Relaxed structures from a DFT study of interstitial H in amorphous In-Ga-Zn oxide (In:Ga:Zn = 1:4:1)

They can include metastable forms and reference structures, such as a clean host or a free molecule. Learned potentials proposed many of the starting structures, and made any amorphous part.

A periodic cell (Ga48HIn12O102Zn12, charge +1), relaxed in HSE06:
175
Lattice="12.9534 0 0 0 12.9534 0 0 0 12.9534" pbc="T T T"
Ga 8.232 7.293 0.046
O 11.605 9.178 0.015
O 3.718 12.042 0.005
O 12.205 5.244 0.055
O 4.674 5.458 0.103
O 1.71 9.027 0.329
Ga 0.214 10.082 0.321
O 8.794 9.033 0.623
O 9.911 6.479 0.79
O 2.636 3.467 0.88
Ga 2.848 5.389 1.067
O 7.327 6.331 1.405
Zn 10.594 8.219 1.419
O 1.268 0.243 1.503
In 7.208 1.815 1.594
Zn 7.395 10.007 1.583
Ga 9.705 12.474 1.585
O 5.872 3.385 1.683
O 10.245 3.685 1.704
Zn 5.467 6.708 1.733
O 9.194 1.292 1.799
In 2.917 11.983 1.888
In 12.375 4.633 1.973
Zn 2.815 8.645 1.975
O 0.543 10.774 2.035
O 11.382 0.101 2.127
O 12.721 2.618 2.125
O 3.593 6.818 2.061
O 1.368 5.346 2.339
Ga 10.935 2.006 2.443
In 1.843 2.126 2.391
O 8.324 11.559 2.364
O 3.71 10.263 2.486
In 9.208 5.409 2.585
O 3.615 0.841 2.714
O 6.348 8.914 2.814
Ga 12.93 12.419 2.902
O 11.223 8.829 3.079
O 1.516 8.101 3.31
O 6.585 0.815 3.356
Zn 6.087 4.386 3.361
O 11.244 5.619 3.404
O 8.904 7.309 3.558
In 0.108 9.47 3.703
Ga 4.908 1.444 3.83
O 7.981 4.149 3.838
Ga 1.817 6.386 3.773
Ga 7.147 7.644 3.88
Zn 4.954 9.867 3.897
Ga 7.698 12.345 3.912
O 1.08 0.495 4.039
O 5.856 6.301 3.962
O 1.7 3.116 4.242
O 4.732 3.233 4.173
O 11.178 2.01 4.286
Ga 10.021 8.505 4.414
O 12.307 11.367 4.358
Zn 0.128 2.081 4.834
O 3.205 5.632 4.771
O 6.597 11.171 4.815
Ga 3.182 3.799 4.996
O 9.106 12.779 5.003
Ga 11.78 6.039 5.073
O 4.061 8.461 5.119
O 9.252 10.031 5.06
Zn 2.567 12.841 5.142
O 0.66 6.229 5.301
Ga 4.588 6.721 5.326
O 3.616 11.141 5.282
O 4.362 0.832 5.533
Ga 10.149 1.281 5.58
Ga 8.025 3.868 5.664
O 11.089 7.667 5.673
O 7.278 8.2 5.656
O 1.06 9.695 5.671
Ga 2.876 9.579 5.983
Ga 0.109 11.282 6.034
Ga 7.595 9.988 6.072
Ga 10.007 11.435 6.155
O 9.19 2.586 6.403
O 11.358 4.851 6.375
O 8.455 5.48 6.447
In 5.264 11.95 6.351
O 6.592 3.005 6.522
O 3.478 3.261 6.723
O 1.345 12.466 6.678
O 10.951 0.074 6.768
O 12.731 2.084 6.769
O 11.57 10.572 6.835
Ga 5.013 2.084 6.891
O 5.37 6.15 6.895
Ga 1.207 6.125 7.079
O 6.023 10.152 7.112
In 7.205 6.92 7.316
O 6.313 0.527 7.409
O 8.753 10.828 7.429
Ga 12.229 3.678 7.543
In 11.66 8.692 7.48
O 2.925 6.417 7.572
O 0.969 4.416 7.709
Ga 0.658 0.776 7.793
In 10.004 5.659 7.83
O 2.936 9.415 7.853
In 7.851 1.899 7.957
O 0.202 7.347 8.057
Ga 2.38 3.317 8.252
O 4.34 11.983 8.255
Ga 4.467 5.523 8.448
O 10.224 7.652 8.467
Ga 10.912 0.292 8.685
O 9.036 0.38 8.677
O 4.408 1.743 8.659
O 7.315 8.438 8.766
O 1.511 1.874 8.947
O 5.92 4.328 8.945
O 11.231 4.419 8.913
Zn 2.966 7.76 8.901
Ga 6.445 10.028 8.858
Ga 3.316 10.753 8.968
O 12.735 12.569 8.961
O 8.275 6.15 9.1
Ga 5.576 0.168 9.178
Ga 8.795 11.515 9.223
O 8.58 3.386 9.287
O 11.431 1.945 9.379
O 3.44 4.239 9.398
O 12.443 9.557 9.562
O 6.948 11.614 9.615
Ga 8.874 7.974 9.739
O 4.642 6.887 9.792
Ga 4.933 3.03 9.861
Ga 7.461 4.726 9.877
Ga 0.101 7.85 9.87
H 4.874 8.554 9.857
O 6.581 1.665 9.999
Ga 10.266 3.24 10.025
O 4.971 9.541 10.052
Ga 0.17 11.174 10.127
O 9.012 9.831 10.238
O 2.147 11.383 10.198
O 10.507 12.002 10.16
O 1.841 8.129 10.39
Zn 0.225 2.058 10.508
O 4.754 12.642 10.809
O 12.371 6.506 10.881
O 1.195 3.661 11.235
Ga 2.989 12.626 11.337
O 6.588 5.09 11.445
O 9.466 7.346 11.426
Ga 7.548 1.558 11.524
O 9.391 1.657 11.486
O 10.056 4.399 11.46
Ga 5.298 6.491 11.541
Ga 10.567 0.237 11.588
O 2.036 1.162 11.724
O 4.538 2.961 11.69
Ga 0.564 5.285 11.758
O 12.052 1.222 11.917
O 6.723 7.773 11.883
Ga 5.59 9.211 11.945
Ga 10.769 6.04 12.016
In 9.944 9.962 12.02
O 0.157 11.417 11.978
Ga 2.693 2.894 12.078
Ga 2.42 7.888 12.089
O 4.225 8.056 12.287
O 2.038 6.125 12.477
Ga 5.514 12.215 12.455
O 7.522 2.997 12.71
Zn 0.427 0.291 12.799
Ga 5.821 3.967 12.844
O 9.942 11.924 12.813
O 6.787 0.478 12.876
Zn 9.532 3.26 12.915
O 6.227 10.579 12.887

A periodic cell (Ga48HIn12O102Zn12, charge -1), relaxed in r2SCAN:
175
Lattice="12.9534 0 0 0 12.9534 0 0 0 12.9534" pbc="T T T"
Zn 9.399 3.265 0.036
Ga 8.191 7.358 0.025
O 12.181 5.214 0.068
O 4.684 5.389 0.167
O 1.683 8.975 0.341
Ga 0.203 10.065 0.321
O 8.773 9.104 0.584
O 9.877 6.513 0.795
O 5.165 0.166 0.94
O 2.632 3.409 0.947
Ga 2.85 5.349 1.108
In 6.958 1.423 1.388
O 7.29 6.412 1.406
Zn 10.555 8.274 1.389
O 1.477 0.175 1.511
Zn 7.276 10.007 1.501
Ga 9.644 12.502 1.574
O 9.101 1.312 1.742
O 5.966 3.29 1.686
O 10.211 3.716 1.726
Zn 5.423 6.699 1.741
In 3.417 12.217 1.67
In 12.362 4.637 2.006
Zn 2.811 8.71 1.971
O 0.342 10.735 2.034
O 3.552 6.828 2.093
O 11.329 0.131 2.175
O 12.663 2.612 2.173
O 8.214 11.586 2.304
O 1.366 5.336 2.384
O 3.727 10.344 2.382
Ga 10.843 2.011 2.46
In 1.772 2.084 2.478
In 9.203 5.417 2.622
O 6.312 8.948 2.839
Ga 12.897 12.382 2.882
O 11.184 8.792 3.075
O 3.478 0.765 3.174
Zn 6.143 4.321 3.327
O 1.53 8.137 3.325
O 6.623 0.862 3.459
O 11.25 5.623 3.463
O 8.87 7.292 3.582
In 0.06 9.458 3.729
Ga 1.849 6.418 3.791
O 7.995 4.186 3.933
O 5.844 6.27 3.942
Ga 7.106 7.643 3.865
Zn 4.876 9.904 3.877
Ga 7.655 12.323 3.912
O 0.891 0.579 3.995
Ga 4.971 1.464 3.967
O 4.733 3.264 4.191
O 11.057 2.105 4.313
O 1.667 3.136 4.32
Ga 10.001 8.474 4.429
O 12.268 11.364 4.395
Zn 0.02 2.141 4.827
O 3.204 5.634 4.817
O 6.554 11.166 4.839
O 9.12 12.753 4.934
Zn 2.562 12.861 4.902
Ga 3.18 3.798 5.04
O 9.195 9.998 5.029
Ga 11.814 6.043 5.133
O 4.032 8.433 5.103
O 3.59 11.108 5.222
O 0.695 6.255 5.349
Ga 4.613 6.705 5.34
Ga 10.092 1.276 5.594
O 4.395 0.844 5.656
Ga 8.005 3.842 5.745
O 11.105 7.681 5.69
O 7.227 8.151 5.67
O 1.022 9.67 5.715
Ga 2.856 9.559 6.004
Ga 7.505 9.953 6.056
Ga 0.11 11.285 6.062
Ga 9.979 11.409 6.095
O 11.364 4.85 6.437
In 5.182 11.921 6.397
O 9.167 2.547 6.515
O 8.464 5.445 6.529
O 1.392 12.52 6.513
O 6.595 2.94 6.586
O 10.79 0.074 6.832
O 12.69 2.083 6.762
O 3.517 3.291 6.782
O 11.526 10.582 6.835
O 5.38 6.06 6.901
Ga 5.017 2.054 6.98
Ga 1.267 6.149 7.142
O 5.905 10.067 7.091
O 8.646 10.852 7.335
In 7.194 6.884 7.367
O 6.349 0.416 7.492
In 11.655 8.704 7.53
Ga 12.234 3.659 7.599
Ga 0.706 0.768 7.703
O 0.979 4.413 7.74
O 2.96 6.43 7.706
In 10.021 5.649 7.912
O 2.91 9.365 7.852
In 7.859 1.784 8.047
O 0.127 7.273 8.08
Ga 2.376 3.301 8.283
O 4.242 11.957 8.298
O 10.113 7.688 8.42
Ga 4.477 5.422 8.474
Ga 10.961 0.192 8.747
O 4.394 1.672 8.72
O 12.768 12.472 8.717
O 7.25 8.439 8.797
O 1.507 1.838 8.93
Ga 6.125 9.883 8.876
O 9.062 0.222 9.009
O 5.966 4.229 9.012
O 11.236 4.373 8.998
Zn 3.318 7.827 9.047
Ga 3.268 10.664 9.058
Ga 8.552 11.391 9.114
Ga 5.5 0.064 9.245
O 8.266 6.115 9.174
O 11.482 1.88 9.395
O 8.591 3.27 9.408
O 3.456 4.153 9.454
O 12.424 9.505 9.567
O 6.774 11.465 9.614
O 4.733 6.689 9.838
Ga 8.816 7.99 9.756
Ga 4.948 2.954 9.918
Ga 0.176 7.826 9.875
O 6.596 1.547 9.981
Ga 7.496 4.666 9.967
O 4.675 9.632 10.044
Ga 10.311 3.165 10.141
Ga 12.895 11.228 10.147
O 2.011 11.41 10.128
O 9.066 9.9 10.161
O 10.986 11.94 10.341
O 1.913 8.062 10.385
Zn 0.294 2.02 10.513
O 12.382 6.491 10.895
O 4.712 12.6 10.978
Ga 7.804 1.466 11.338
O 1.229 3.623 11.265
O 9.475 7.417 11.424
Ga 2.916 12.454 11.375
O 9.637 1.72 11.478
O 9.968 4.43 11.509
O 6.674 5.069 11.56
Ga 5.332 6.442 11.587
Ga 10.778 0.246 11.693
O 2.127 1.112 11.735
O 4.565 2.921 11.739
Ga 5.439 9.191 11.75
Ga 0.552 5.243 11.774
O 6.711 7.809 11.801
O 12.226 1.284 12.021
Ga 10.749 6.051 12.041
In 10.001 10.016 11.964
O 0.199 11.42 12.021
Ga 2.725 2.842 12.134
Ga 2.411 7.825 12.113
O 4.216 7.957 12.339
Ga 5.832 12.246 12.416
O 7.46 0.095 12.504
O 2.026 6.063 12.518
O 7.471 2.791 12.624
H 3.024 11.574 12.743
Zn 0.567 0.251 12.853
Ga 5.857 3.893 12.876
O 11.614 9.12 12.909
O 6.039 10.476 12.865
O 10.105 11.918 12.865

A periodic cell (Ga48HIn12O102Zn12, charge -1), relaxed in HSE06:
175
Lattice="12.9534 0 0 0 12.9534 0 0 0 12.9534" pbc="T T T"
Zn 9.401 3.256 0.041
Ga 8.188 7.355 0.028
O 12.184 5.231 0.085
O 4.684 5.393 0.165
O 1.667 8.971 0.333
Ga 0.196 10.067 0.31
O 8.768 9.103 0.577
O 9.874 6.514 0.803
O 5.155 0.166 0.945
O 2.626 3.409 0.951
Ga 2.841 5.351 1.111
In 6.951 1.429 1.386
O 7.29 6.421 1.41
Zn 10.556 8.278 1.387
O 1.492 0.184 1.501
Zn 7.28 10.013 1.508
Ga 9.639 12.52 1.565
O 9.095 1.323 1.739
O 5.971 3.292 1.676
O 10.207 3.72 1.737
Zn 5.418 6.695 1.735
In 3.417 12.225 1.672
In 12.364 4.638 2.011
Zn 2.796 8.716 1.965
O 0.323 10.743 2.02
O 3.546 6.826 2.086
O 11.318 0.14 2.179
O 12.661 2.623 2.196
O 8.231 11.591 2.311
O 1.361 5.337 2.388
O 3.708 10.357 2.387
Ga 10.838 2.02 2.472
In 1.767 2.075 2.477
In 9.219 5.422 2.636
O 6.323 8.959 2.857
Ga 12.881 12.381 2.88
O 11.198 8.773 3.081
O 3.478 0.758 3.182
Zn 6.158 4.31 3.33
O 1.52 8.134 3.319
O 6.622 0.853 3.445
O 11.258 5.617 3.466
O 8.872 7.291 3.589
In 0.067 9.464 3.712
Ga 1.848 6.419 3.788
O 8.004 4.201 3.948
O 5.844 6.277 3.943
Ga 7.109 7.644 3.869
Zn 4.866 9.901 3.875
Ga 7.666 12.326 3.915
O 0.89 0.567 3.98
Ga 4.974 1.453 3.967
O 4.745 3.252 4.19
O 11.05 2.092 4.321
O 1.684 3.116 4.31
Ga 10.007 8.475 4.428
O 12.276 11.351 4.385
Zn 0.022 2.128 4.819
O 3.204 5.629 4.811
O 6.574 11.179 4.855
O 9.124 12.746 4.946
Zn 2.571 12.859 4.908
Ga 3.19 3.792 5.025
O 9.208 9.995 5.035
Ga 11.815 6.056 5.131
O 4.031 8.43 5.108
O 3.612 11.112 5.241
O 0.694 6.26 5.346
Ga 4.611 6.703 5.336
Ga 10.092 1.265 5.602
O 4.422 0.836 5.658
O 11.101 7.684 5.695
O 7.243 8.152 5.675
O 1.049 9.686 5.687
Ga 8.007 3.836 5.756
Ga 2.871 9.566 6.01
Ga 0.119 11.275 6.048
Ga 7.518 9.954 6.056
Ga 9.987 11.401 6.102
O 11.357 4.871 6.433
In 5.203 11.921 6.407
O 9.153 2.527 6.514
O 8.453 5.437 6.546
O 1.371 12.534 6.503
O 6.597 2.941 6.601
O 10.799 0.064 6.834
O 12.681 2.091 6.759
O 3.507 3.271 6.764
O 11.542 10.566 6.822
O 5.373 6.089 6.911
Ga 5.021 2.052 6.98
Ga 1.258 6.156 7.139
O 5.928 10.073 7.096
O 8.668 10.832 7.342
In 7.194 6.889 7.364
O 6.36 0.416 7.5
In 11.642 8.7 7.537
Ga 12.228 3.673 7.576
Ga 0.691 0.773 7.7
O 0.97 4.42 7.725
O 2.949 6.426 7.704
In 10.011 5.647 7.91
O 2.926 9.374 7.854
In 7.859 1.779 8.056
O 0.126 7.285 8.077
Ga 2.366 3.306 8.258
O 4.267 11.952 8.302
O 10.124 7.673 8.433
Ga 4.47 5.433 8.479
Ga 10.963 0.193 8.75
O 4.407 1.67 8.717
O 12.771 12.478 8.723
O 7.261 8.432 8.8
O 1.498 1.851 8.91
Ga 6.141 9.881 8.877
O 9.068 0.212 8.993
O 5.948 4.235 9.013
O 11.21 4.352 8.968
Zn 3.294 7.822 9.044
Ga 3.291 10.666 9.062
Ga 8.565 11.383 9.114
Ga 5.516 0.065 9.246
O 8.26 6.11 9.165
O 11.475 1.871 9.417
O 8.578 3.268 9.415
O 3.446 4.15 9.428
O 12.429 9.501 9.56
O 6.792 11.459 9.61
O 4.71 6.687 9.848
Ga 8.822 7.981 9.761
Ga 4.929 2.96 9.91
Ga 0.164 7.82 9.875
O 6.601 1.544 9.985
Ga 7.48 4.667 9.953
O 4.696 9.638 10.045
Ga 10.3 3.159 10.136
Ga 12.894 11.224 10.139
O 2.03 11.41 10.124
O 9.078 9.894 10.172
O 10.988 11.944 10.336
O 1.897 8.047 10.39
Zn 0.295 2.027 10.515
O 12.378 6.485 10.899
O 4.722 12.597 10.979
Ga 7.794 1.471 11.35
O 1.224 3.63 11.28
O 9.454 7.385 11.428
Ga 2.927 12.463 11.361
O 9.625 1.71 11.473
O 10.001 4.409 11.518
O 6.66 5.064 11.546
Ga 5.327 6.444 11.588
Ga 10.781 0.253 11.68
O 2.136 1.115 11.725
O 4.552 2.937 11.728
Ga 0.547 5.247 11.786
O 6.696 7.807 11.816
Ga 5.434 9.191 11.753
O 12.231 1.273 12.025
In 9.98 10.035 11.981
O 0.209 11.411 12.004
Ga 2.718 2.845 12.14
Ga 10.742 6.041 12.052
Ga 2.405 7.823 12.113
O 4.206 7.964 12.333
Ga 5.824 12.246 12.428
O 7.44 0.112 12.523
O 2.018 6.066 12.527
O 7.468 2.797 12.626
H 3.023 11.582 12.74
Zn 0.582 0.237 12.837
Ga 5.852 3.896 12.868
O 11.595 9.145 12.906
O 6.037 10.477 12.863
O 10.096 11.935 12.857

A periodic cell (Ga48HIn12O102Zn12, charge -1), relaxed in r2SCAN:
175
Lattice="12.9534 0 0 0 12.9534 0 0 0 12.9534" pbc="T T T"
Zn 9.394 3.255 0.054
O 12.183 5.233 0.086
Ga 8.174 7.317 0.052
O 4.668 5.39 0.172
O 1.674 8.979 0.313
Ga 0.164 10.025 0.284
O 8.746 9.053 0.653
O 9.866 6.489 0.827
O 5.183 0.143 0.922
O 2.616 3.41 0.944
Ga 2.841 5.352 1.104
In 6.958 1.419 1.38
O 7.276 6.362 1.419
O 1.437 0.15 1.485
Zn 10.536 8.234 1.455
Zn 7.266 10.006 1.534
In 3.418 12.219 1.649
Ga 9.653 12.487 1.554
O 9.108 1.298 1.715
O 5.931 3.269 1.685
O 10.209 3.704 1.742
Zn 5.418 6.702 1.761
In 12.346 4.622 2.016
Zn 2.802 8.708 1.952
O 0.304 10.716 1.985
O 12.663 2.591 2.11
O 3.546 6.835 2.08
O 11.334 0.118 2.157
O 8.226 11.587 2.314
Ga 10.853 1.996 2.449
O 1.351 5.338 2.375
O 3.699 10.349 2.389
In 1.759 2.075 2.464
In 9.184 5.416 2.628
O 6.286 8.94 2.85
Ga 12.918 12.377 2.846
O 3.471 0.779 3.125
O 11.175 8.77 3.128
Zn 6.113 4.33 3.309
O 1.525 8.127 3.309
O 6.617 0.861 3.452
O 11.231 5.608 3.474
O 8.85 7.307 3.59
In 0.067 9.456 3.7
Ga 1.815 6.409 3.794
Ga 4.957 1.474 3.938
O 7.967 4.198 3.903
Ga 7.091 7.661 3.904
Zn 4.859 9.907 3.882
Ga 7.664 12.331 3.923
O 0.91 0.561 3.996
O 5.832 6.281 3.958
O 4.707 3.27 4.175
O 11.086 2.082 4.299
O 1.642 3.137 4.303
O 12.298 11.355 4.358
Ga 9.982 8.463 4.476
O 3.182 5.633 4.805
Zn 0.035 2.112 4.862
O 6.576 11.171 4.857
Zn 2.562 12.865 4.923
Ga 3.155 3.796 5.027
O 9.112 12.759 4.972
O 4.033 8.441 5.115
O 9.217 10.007 5.092
Ga 11.785 6.002 5.153
O 3.595 11.118 5.238
O 0.666 6.235 5.349
Ga 4.585 6.703 5.341
O 4.359 0.852 5.625
Ga 10.09 1.293 5.585
Ga 7.99 3.885 5.712
O 11.047 7.623 5.74
O 7.229 8.191 5.696
O 1.036 9.658 5.699
Ga 2.861 9.565 6.017
Ga 0.121 11.272 6.023
Ga 7.548 9.988 6.119
Ga 9.991 11.431 6.154
In 5.199 11.944 6.391
O 9.157 2.593 6.453
O 6.556 3.002 6.541
O 11.351 4.805 6.456
O 8.444 5.484 6.511
O 1.37 12.494 6.564
O 10.875 0.097 6.793
O 12.722 2.079 6.788
O 3.487 3.296 6.771
O 11.56 10.588 6.835
O 5.356 6.077 6.902
Ga 4.993 2.062 6.962
Ga 1.233 6.112 7.145
O 5.968 10.137 7.149
In 7.163 6.908 7.376
O 8.726 10.863 7.441
O 6.305 0.497 7.453
In 11.641 8.706 7.526
Ga 0.68 0.739 7.746
Ga 12.195 3.624 7.673
O 2.931 6.418 7.681
O 0.948 4.394 7.785
In 10.009 5.68 7.889
O 2.939 9.378 7.865
In 7.811 1.897 7.992
O 0.116 7.269 8.067
Ga 2.362 3.28 8.286
O 4.277 11.99 8.302
Ga 4.448 5.423 8.466
O 10.141 7.695 8.479
Ga 10.901 0.301 8.7
O 4.366 1.698 8.711
O 9.005 0.407 8.811
O 7.253 8.442 8.807
Ga 6.283 9.982 8.928
O 12.721 12.532 8.889
O 1.515 1.81 8.95
O 5.937 4.246 8.989
O 11.213 4.455 9.032
Zn 3.293 7.812 9.016
Ga 3.397 10.646 9.07
Ga 5.537 0.108 9.231
O 8.248 6.135 9.166
Ga 8.742 11.506 9.245
O 11.478 1.991 9.305
O 8.569 3.33 9.398
O 3.424 4.164 9.456
O 12.457 9.508 9.541
O 6.894 11.584 9.641
O 4.701 6.695 9.834
Ga 8.805 7.978 9.78
Ga 4.925 2.971 9.915
Ga 0.169 7.802 9.858
O 6.559 1.618 9.978
Ga 7.456 4.698 9.952
Ga 10.281 3.22 10.136
O 4.79 9.691 10.055
Ga 0.161 11.152 10.083
O 2.099 11.384 10.126
O 10.537 11.98 10.16
O 8.974 9.843 10.25
O 1.905 8.072 10.368
Zn 0.269 1.999 10.494
O 12.383 6.497 10.908
O 4.743 12.611 10.969
Ga 7.776 1.518 11.318
O 1.185 3.599 11.283
O 9.614 1.74 11.439
Ga 2.962 12.485 11.376
O 9.969 4.428 11.547
O 6.631 5.061 11.546
O 9.46 7.387 11.459
Ga 10.655 0.184 11.616
Ga 5.302 6.442 11.587
O 4.536 2.924 11.737
O 2.11 1.097 11.755
Ga 0.541 5.237 11.779
O 6.704 7.782 11.826
Ga 5.467 9.185 11.76
O 12.176 1.133 11.889
O 0.107 11.361 11.94
In 9.941 9.918 12.021
Ga 2.699 2.839 12.134
Ga 10.746 6.051 12.065
Ga 2.404 7.82 12.094
O 4.206 7.973 12.32
Ga 5.873 12.237 12.397
O 7.481 0.12 12.475
O 2.026 6.057 12.501
O 7.46 2.809 12.638
H 3.021 11.576 12.731
Zn 0.519 0.196 12.82
Ga 5.83 3.889 12.879
O 11.582 9.055 12.942
O 6.07 10.473 12.871
O 10.108 11.861 12.851

A periodic cell (Ga48HIn12O102Zn12, charge -1), relaxed in HSE06:
175
Lattice="12.9534 0 0 0 12.9534 0 0 0 12.9534" pbc="T T T"
Zn 9.396 3.244 0.055
O 12.188 5.263 0.103
Ga 8.171 7.314 0.056
O 4.667 5.394 0.173
O 1.657 8.97 0.304
Ga 0.157 10.027 0.274
O 8.744 9.053 0.642
O 9.862 6.488 0.832
O 5.166 0.143 0.931
O 2.611 3.407 0.949
Ga 2.833 5.351 1.106
In 6.951 1.426 1.382
O 7.275 6.372 1.424
Zn 10.541 8.237 1.442
O 1.445 0.156 1.482
Zn 7.274 10.012 1.542
Ga 9.65 12.505 1.551
O 9.101 1.31 1.716
O 5.933 3.27 1.676
O 10.207 3.707 1.75
In 3.411 12.225 1.657
Zn 5.412 6.699 1.758
Zn 2.784 8.713 1.945
In 12.349 4.626 2.018
O 0.292 10.723 1.972
O 12.661 2.606 2.133
O 3.537 6.833 2.076
O 11.326 0.128 2.163
O 8.242 11.592 2.325
O 1.348 5.335 2.379
O 3.681 10.359 2.391
Ga 10.85 2.005 2.461
In 1.753 2.067 2.465
In 9.199 5.423 2.639
Ga 12.907 12.378 2.843
O 6.3 8.956 2.87
O 3.469 0.774 3.135
O 11.185 8.762 3.123
Zn 6.128 4.318 3.313
O 1.51 8.124 3.3
O 6.616 0.854 3.442
O 11.24 5.609 3.471
O 8.852 7.308 3.601
In 0.07 9.462 3.683
Ga 1.821 6.412 3.785
Ga 4.958 1.463 3.939
O 7.977 4.218 3.916
Ga 7.094 7.663 3.91
Zn 4.845 9.901 3.879
Ga 7.675 12.338 3.928
O 0.91 0.552 3.986
O 5.831 6.289 3.958
O 4.72 3.259 4.176
O 11.079 2.073 4.307
O 1.659 3.118 4.298
O 12.31 11.344 4.348
Ga 9.988 8.473 4.467
O 3.185 5.63 4.8
Zn 0.037 2.102 4.854
O 6.595 11.189 4.876
Zn 2.569 12.868 4.935
Ga 3.165 3.791 5.015
O 9.118 12.756 4.984
Ga 11.791 6.029 5.142
O 4.029 8.439 5.12
O 9.225 10.008 5.094
O 0.671 6.244 5.34
Ga 4.584 6.703 5.34
O 3.615 11.121 5.257
O 4.383 0.845 5.627
Ga 10.093 1.284 5.596
Ga 7.993 3.882 5.721
O 11.056 7.644 5.731
O 7.241 8.194 5.7
O 1.06 9.673 5.675
Ga 2.872 9.573 6.024
Ga 0.127 11.264 6.012
Ga 7.557 9.992 6.117
Ga 9.997 11.425 6.161
O 11.347 4.841 6.443
In 5.217 11.945 6.401
O 9.149 2.581 6.451
O 8.435 5.477 6.527
O 6.562 3 6.557
O 1.345 12.511 6.556
O 10.883 0.086 6.798
O 12.698 2.086 6.786
O 3.482 3.276 6.755
O 11.572 10.57 6.819
O 5.353 6.103 6.912
Ga 4.998 2.058 6.965
Ga 1.234 6.124 7.133
O 5.989 10.145 7.156
In 7.165 6.914 7.371
O 8.744 10.847 7.446
O 6.31 0.502 7.461
In 11.633 8.702 7.531
Ga 12.199 3.653 7.628
Ga 0.653 0.743 7.747
O 2.927 6.418 7.677
O 0.949 4.402 7.754
In 9.998 5.674 7.889
O 2.955 9.386 7.87
In 7.814 1.893 7.996
O 0.118 7.278 8.059
Ga 2.356 3.281 8.262
O 4.301 11.988 8.307
Ga 4.444 5.432 8.471
O 10.154 7.676 8.484
Ga 10.896 0.294 8.705
O 4.372 1.696 8.71
O 9.005 0.4 8.784
O 7.268 8.435 8.808
O 1.496 1.824 8.931
Ga 6.304 9.978 8.93
O 12.72 12.523 8.895
O 5.92 4.25 8.993
O 11.188 4.416 8.991
Zn 3.273 7.806 9.015
Ga 3.425 10.646 9.075
Ga 5.551 0.109 9.235
O 8.245 6.129 9.157
Ga 8.751 11.502 9.242
O 11.467 1.96 9.347
O 8.554 3.326 9.407
O 3.416 4.159 9.43
O 12.474 9.503 9.532
O 6.912 11.577 9.64
O 4.682 6.691 9.844
Ga 8.817 7.969 9.782
Ga 4.909 2.974 9.909
Ga 7.442 4.7 9.941
Ga 0.161 7.792 9.854
O 6.558 1.616 9.986
Ga 10.27 3.202 10.128
O 4.812 9.695 10.058
Ga 0.189 11.14 10.072
O 2.121 11.38 10.123
O 10.514 11.987 10.16
O 8.993 9.829 10.257
O 1.892 8.054 10.372
Zn 0.26 2.004 10.499
O 12.379 6.483 10.901
O 4.752 12.605 10.973
Ga 7.761 1.522 11.333
O 1.178 3.601 11.299
O 9.595 1.728 11.44
Ga 2.972 12.49 11.369
O 6.619 5.058 11.537
O 9.439 7.348 11.46
Ga 10.655 0.193 11.608
O 10.013 4.399 11.551
Ga 5.298 6.442 11.588
O 2.117 1.096 11.746
O 4.521 2.94 11.729
Ga 0.536 5.239 11.789
O 6.69 7.779 11.844
Ga 5.464 9.184 11.766
O 12.174 1.125 11.904
O 0.125 11.351 11.924
In 9.923 9.945 12.034
Ga 2.69 2.838 12.142
Ga 10.739 6.038 12.071
Ga 2.4 7.815 12.093
O 4.197 7.979 12.315
Ga 5.859 12.237 12.416
O 7.454 0.138 12.5
O 2.021 6.056 12.506
O 7.455 2.817 12.641
H 3.017 11.58 12.731
Zn 0.533 0.181 12.807
O 10.096 11.878 12.848
Ga 5.823 3.892 12.874
O 11.565 9.08 12.931
O 6.068 10.473 12.873
